Relaxed structures: Im-3m K(111) on I41/amd GdVO4(100)

2 cells of K(111) on 2 of GdVO4(100), with [10-1] along [010]; the film is strained by −2.8% and −4.6% in the plane and +1.8% along its normal. The learned potential PET-MAD placed the film on the substrate, for up to three pairs of terminations. DFT then relaxed up to 6 Å on each side of the interface, with the rest of the substrate held and the rest of the film rigid, and the same atoms of each slab alone.

The interface (Gd24K16O96V24), relaxed in r2SCAN+rVV10:
160
Lattice="0 7.1589 0 -12.6334 0 0 0 0 46.08" pbc="T T F"
O -6.734 0 7.115
O -0.417 0 7.115
O -7.475 3.576 7.114
O -1.158 3.576 7.114
O -9.034 1.302 8.246
O -2.718 1.302 8.246
O -11.49 2.271 8.245
O -5.173 2.271 8.245
O -11.491 4.884 8.241
O -5.174 4.884 8.241
O -9.031 5.85 8.244
O -2.715 5.85 8.244
V -12.632 3.577 8.298
V -6.315 3.577 8.298
V -7.893 7.156 8.301
V -1.576 7.156 8.301
Gd -9.424 3.575 8.431
Gd -3.107 3.575 8.431
Gd -11.102 7.156 8.43
Gd -4.786 7.156 8.43
O -7.388 3.579 9.672
O -1.071 3.579 9.672
O -6.82 7.153 9.674
O -0.503 7.153 9.674
O -9.945 3.58 10.597
O -3.628 3.58 10.597
O -10.581 7.155 10.598
O -4.264 7.155 10.598
V -9.466 0 11.903
V -3.15 0 11.903
O -8.38 1.313 11.911
O -2.063 1.313 11.911
O -12.145 2.265 11.912
O -5.828 2.265 11.912
V -11.06 3.579 11.902
Gd -7.889 3.579 11.889
V -4.744 3.579 11.902
Gd -1.572 3.579 11.889
O -12.149 4.891 11.913
O -5.832 4.891 11.913
O -8.38 5.845 11.916
O -2.064 5.845 11.916
Gd -6.32 7.158 11.891
Gd -0.004 7.158 11.891
O -10.567 0 13.201
O -4.25 0 13.201
O -9.962 3.579 13.201
O -3.646 3.579 13.201
O -6.804 0 14.149
O -0.487 0 14.149
O -7.409 3.579 14.149
O -1.092 3.579 14.149
Gd -11.054 0 15.465
V -7.896 0 15.465
Gd -4.737 0 15.465
V -1.579 0 15.465
O -8.988 1.316 15.465
O -2.671 1.316 15.465
O -11.541 2.263 15.465
O -5.225 2.263 15.465
Gd -9.475 3.579 15.465
V -6.317 3.579 15.465
Gd -3.158 3.579 15.465
V 0 3.579 15.465
O -11.541 4.895 15.465
O -5.225 4.895 15.465
O -8.988 5.843 15.465
O -2.671 5.843 15.465
O -6.804 0 16.781
O -0.487 0 16.781
O -7.409 3.579 16.781
O -1.092 3.579 16.781
O -10.567 0 17.728
O -4.25 0 17.728
O -9.962 3.579 17.728
O -3.646 3.579 17.728
V -9.475 0 19.044
Gd -6.317 0 19.044
V -3.158 0 19.044
Gd 0 0 19.044
O -8.383 1.316 19.044
O -2.066 1.316 19.044
O -12.146 2.263 19.044
O -5.83 2.263 19.044
V -11.054 3.579 19.044
Gd -7.896 3.579 19.044
V -4.737 3.579 19.044
Gd -1.579 3.579 19.044
O -12.146 4.895 19.044
O -5.83 4.895 19.044
O -8.383 5.843 19.044
O -2.066 5.843 19.044
O -10.567 0 20.36
O -4.25 0 20.36
O -9.962 3.579 20.36
O -3.646 3.579 20.36
O -6.804 0 21.308
O -0.487 0 21.308
O -7.409 3.579 21.308
O -1.092 3.579 21.308
Gd -11.042 0.001 22.605
V -7.897 0.008 22.613
Gd -4.726 0.001 22.605
O -8.997 1.314 22.616
O -2.664 1.312 22.643
O -11.549 2.268 22.644
O -5.215 2.269 22.619
Gd -9.488 3.581 22.607
V -6.315 3.574 22.613
Gd -3.171 3.58 22.607
V 0.001 3.587 22.613
O -11.533 4.892 22.617
O -5.232 4.893 22.642
O -8.981 5.849 22.645
O -2.68 5.847 22.617
V -1.581 7.152 22.613
O -6.787 0.038 23.943
O -7.427 3.549 23.942
O -1.11 3.613 23.942
O -0.47 7.123 23.944
O -10.552 0.03 24.912
O -9.981 3.603 24.917
O -3.664 3.566 24.917
O -4.235 7.138 24.912
Gd -12.614 0.017 26.093
Gd -7.91 3.598 26.091
Gd -1.593 3.571 26.091
Gd -6.297 7.152 26.093
V -3.171 0.022 26.26
O -2.022 1.316 26.288
O -12.173 2.275 26.325
V -11.039 3.582 26.271
V -4.723 3.587 26.271
O -5.856 4.895 26.325
O -8.339 5.854 26.29
V -9.488 7.147 26.26
O -5.863 2.28 26.43
O -12.18 4.89 26.43
O -8.364 1.309 26.45
O -2.047 5.861 26.452
O -4.329 0.042 27.533
O -9.876 3.597 27.539
O -3.559 3.573 27.539
O -10.646 7.128 27.533
K -9.402 1.643 29.128
K -3.088 5.527 29.128
K -4.769 1.942 29.249
K -11.087 5.228 29.248
K -0.728 1.763 31.648
K -7.041 5.428 31.648
K -9.137 1.849 33.361
K -2.816 5.356 33.365
K -4.963 1.814 34.559
K -11.279 5.393 34.559
K -0.757 1.813 36.265
K -7.074 5.393 36.265
K -9.2 1.817 37.614
K -2.884 5.396 37.614
K -5.008 1.827 39.083
K -11.325 5.407 39.083

The strained slab of Im-3m K(111) alone (K16), relaxed in r2SCAN+rVV10:
16
Lattice="0 7.1589 0 -12.6334 0 0 0 0 24" pbc="T T F"
K -9.133 1.815 6.582
K -2.811 5.414 6.587
K -11.282 5.391 8.246
K -4.969 1.832 8.252
K -0.788 1.812 9.687
K -7.105 5.405 9.685
K -9.222 1.818 11.261
K -2.907 5.391 11.263
K -5.033 1.814 12.752
K -11.349 5.394 12.752
K -0.827 1.814 14.458
K -7.144 5.393 14.458
K -9.27 1.818 15.807
K -2.954 5.397 15.807
K -5.078 1.828 17.276
K -11.395 5.407 17.276
